Crystal record: Hf3Sc3CoSb2 (P-62m)

This crystal was modelled from Hf3Zr3CoSb2 (P-62m; itself a constructed crystal) by replacing Zr by Sc.

Method
Structure relaxed by r2SCAN in our DFT code. Relaxed separately: the hybrid HSE06 (our DFT code), PBEsol (our DFT code) and the machine-learned potential PET-OMat-S.

Computing times, on virtual CPUs of a shared AMD EPYC server
Method | k-points | One run
r2SCAN (our DFT code) | 5×5×8 | 97 s on 1 CPU
PBEsol (our DFT code) | 5×5×8 | 50 s on 1 CPU
rSCAN (VASP) | 5×5×8 | not given
HSE06 (our DFT code) | 5×5×8 | 75 s on 8 CPUs
PET-OMat-S | n/a | under 1 s on 1 CPU
PBEsol+DMFT (w2dynamics) | 10×6×6 | not given
One run is the wall time to compute the 9-atom cell from scratch, at fixed geometry with those k-points, plus any analysis of its bands, orbitals and charges, which differs between methods. DMFT's k-points and times are for primitive cells, which can have fewer atoms, and one run covers its bands and all the iterations of its loop.

r2SCAN: This metal's shear constants change too much with the k-mesh or smearing to give. The properties listed below are for a state with no moment on Co. HSE06 tends to make a metal's bands too wide and its moments too large, so a GGA is often nearer to measurement. The density of states is a broadened average over interpolated bands, and can be 20% or more from the value at the Fermi level itself.

Structure
The crystal is hexagonal (P-62m). Its primitive cell in POSCAR format:
Hf3Sc3CoSb2
1.0
7.7062 0 0
-3.8531 6.6738 0
0 0 3.7207
Co Sc Sb Hf
1 3 2 3
Direct
0 0 0.5
0 0.3962 0.5
0.3962 0 0.5
0.6038 0.6038 0.5
0.6667 0.3333 0
0.3333 0.6667 0
0 0.7682 0
0.7682 0 0
0.2318 0.2318 0

Stability
At 0 K, PBEsol finds no imaginary vibration at the zone centre.

Properties
Formation energy (eV/atom): r2SCAN gives −0.600, HSE06 gives −0.557, PBEsol gives −0.600, PET-OMat-S gives −0.566
Volume per atom (Å³): r2SCAN gives 21.26, HSE06 gives 21.28, PBEsol gives 20.57, PET-OMat-S gives 21.47
Bulk modulus (GPa): r2SCAN gives 97, HSE06 gives 98, PBEsol gives 101, PET-OMat-S gives 92
Density of states at E_F (states/eV per atom): r2SCAN gives 1.23, HSE06 gives 0.91, PBEsol gives 1.28
Shear modulus (GPa): PBEsol gives 50, PET-OMat-S gives 46
Debye temperature from elasticity (K): PBEsol gives 291, PET-OMat-S gives 281

It has no band gap in r2SCAN, and the states at the Fermi level are mainly Sc d and Hf d. It has none in HSE06 either. Dynamical mean-field theory (PBEsol+DMFT in w2dynamics; U = 7.3 eV and J = 0.88 eV on Co d; a static U of 2 eV on Sb p) describes the paramagnet at 600 K. Such results depend on U and J, and some true Mott insulators stay metals. The paramagnet is a Fermi liquid. It has a mass enhancement of 1.0 and no large unscreened d moment.